Relaxed point defects in CdGa2O4 (Fd-3m)

Each is one defect in a periodic cell, named by the atoms that it adds and removes. Nearby atoms may have rearranged, and its site needn't be the most stable one. Unless it was free, the lattice is the bulk crystal's, which may come from another functional.

One interstitial H atom (Cd12Ga24HO48, charge +1), relaxed in r2SCAN:
85
Lattice="-8.6135 -4.3067 4.3067 -4.3067 4.3067 8.6135 -4.3067 8.6135 -4.3067" pbc="T T T"
Ga -4.288 6.45 -2.164
Ga -6.455 8.608 -2.146
O -6.283 6.607 -2.004
O -10.546 4.118 -0.177
O -4.423 6.616 -0.174
O -6.282 8.45 -0.15
Ga -2.165 2.164 0.002
Ga -8.57 4.297 -0.005
Ga -6.405 6.453 -0.022
O -4.146 1.99 0.177
O -6.591 4.464 0.162
O -8.431 6.308 0.18
Cd -11.942 5.21 0.866
Cd -7.527 1.078 1.091
Cd -7.54 9.669 1.077
O -4.141 0.146 2.016
O -10.911 1.991 1.972
O -2.298 1.989 2.006
O -8.435 4.489 2.006
O -6.508 6.298 1.989
Ga -8.412 6.454 2.143
Ga -4.292 2.139 2.175
Ga -6.412 4.288 2.154
O -8.778 -0.148 2.306
O -6.292 2.31 2.316
O -13.064 4.149 2.31
O -4.432 4.136 2.33
O -10.995 6.646 2.334
O -8.82 8.371 2.255
H -11.937 6.721 2.581
Cd -9.694 3.236 3.214
Cd -5.313 7.56 3.243
Cd -5.381 -1.072 3.258
O -10.623 -0.148 4.147
O -8.793 6.58 4.065
O -10.59 8.452 4.136
O -8.785 -1.971 4.151
O -4.466 2.307 4.175
O -6.298 4.162 4.153
Ga -8.631 0.024 4.304
Ga -6.47 2.169 4.303
Ga -12.898 4.31 4.302
Ga -4.307 4.307 4.33
Ga -8.615 8.617 4.288
O -12.745 6.33 4.442
Ga -10.728 6.461 4.409
O -6.631 8.746 4.431
O -8.44 10.608 4.436
O -6.63 0.169 4.472
O -8.466 2.014 4.465
O -10.9 4.483 4.47
Cd -11.839 1.081 5.4
Cd -7.542 5.388 5.38
Cd -11.832 9.697 5.369
O -8.482 0.174 6.318
O -6.627 2.027 6.304
O -12.746 4.485 6.287
O -4.138 4.47 6.333
O -10.907 6.315 6.336
O -8.455 8.757 6.275
Ga -6.474 0.082 6.449
Ga -8.634 2.175 6.461
Ga -10.759 4.307 6.48
Ga -12.915 6.469 6.458
Ga -15.053 8.614 6.454
Ga -6.461 8.608 6.453
O -10.62 2.321 6.633
O -8.769 4.167 6.623
O -14.908 6.603 6.599
O -6.313 6.618 6.612
O -13.051 8.458 6.61
Cd -5.391 3.24 7.54
Cd -9.758 -1.046 7.556
Cd -9.651 7.542 7.558
O -8.765 2.315 8.459
O -10.605 4.153 8.473
O -13.053 6.605 8.451
Ga -10.761 2.165 8.637
Ga -8.607 4.305 8.627
Ga -15.045 6.429 8.593
O -10.929 0.174 8.795
O -12.756 1.997 8.789
O -6.606 4.468 8.78
O -10.916 2.002 10.636
Ga -12.921 2.166 10.767

One interstitial H atom (Cd12Ga24HO48, charge -1), loosely relaxed in r2SCAN:
85
Lattice="-8.6135 -4.3067 4.3067 -4.3067 4.3067 8.6135 -4.3067 8.6135 -4.3067" pbc="T T T"
Ga -4.286 6.495 -2.156
O -6.289 6.638 -2.015
O -10.602 4.181 -0.177
O -4.459 6.641 -0.167
O -6.293 8.483 -0.173
Ga -2.159 2.146 -0.03
Ga -8.585 4.343 -0.038
Ga -6.445 6.48 -0.016
O -4.147 1.997 0.146
O -6.573 4.492 0.117
O -8.427 6.353 0.13
Cd -7.553 1.094 1.072
Cd -11.822 5.4 1.075
Cd -7.521 9.713 1.065
O -8.435 4.486 1.886
O -4.14 0.16 1.98
O -10.893 2.039 2.005
O -2.299 2.004 1.973
O -6.597 6.326 1.984
Ga -10.758 0.017 2.141
Ga -2.141 0.015 2.135
Ga -4.299 2.166 2.129
Ga -6.451 4.322 2.137
Ga -8.594 6.473 2.153
O -8.77 -0.173 2.287
O -6.298 2.318 2.283
O -13.074 4.177 2.292
O -4.433 4.152 2.259
O -10.593 6.629 2.303
O -8.765 8.495 2.28
Cd -5.378 -1.07 3.207
Cd -9.656 3.275 3.24
Cd -5.384 7.549 3.239
O -8.769 -2.013 4.126
O -10.61 -0.174 4.128
O -4.441 2.29 4.112
O -6.198 4.155 4.122
O -8.755 6.736 4.141
O -10.613 8.493 4.133
Ga -8.598 -0.026 4.3
Ga -6.467 2.169 4.28
Ga -12.932 4.339 4.307
H -8.604 4.319 4.295
Ga -4.275 4.3 4.272
Ga -10.744 6.472 4.3
Ga -8.605 8.664 4.287
O -8.453 1.903 4.443
O -6.592 0.146 4.454
O -11.011 4.485 4.46
O -12.769 6.35 4.471
O -6.595 8.818 4.458
O -8.439 10.652 4.456
Cd -11.824 1.094 5.343
Cd -7.551 5.364 5.344
Cd -11.83 9.71 5.375
O -8.441 0.147 6.306
O -6.615 2.013 6.281
O -12.777 4.491 6.321
O -4.136 4.463 6.287
O -10.913 6.325 6.298
O -8.439 8.814 6.299
Ga -6.45 0.015 6.447
Ga -8.615 2.17 6.431
Ga -10.757 4.322 6.445
Ga -12.913 6.479 6.453
O -10.613 2.317 6.6
O -14.912 6.64 6.61
O -6.318 6.606 6.58
O -13.068 8.482 6.602
O -8.772 4.155 6.699
Cd -9.687 -1.071 7.518
Cd -5.385 3.242 7.51
Cd -9.656 7.546 7.512
O -13.062 6.645 8.438
O -8.785 2.287 8.456
O -10.636 4.149 8.465
Ga -10.769 2.162 8.597
Ga -8.621 4.297 8.62
Ga -15.052 6.5 8.612
O -12.754 1.998 8.749
O -10.914 0.158 8.755
O -6.606 4.463 8.761
O -10.925 2.005 10.598
Ga -12.928 2.147 10.737
Ga -10.761 0.016 10.756
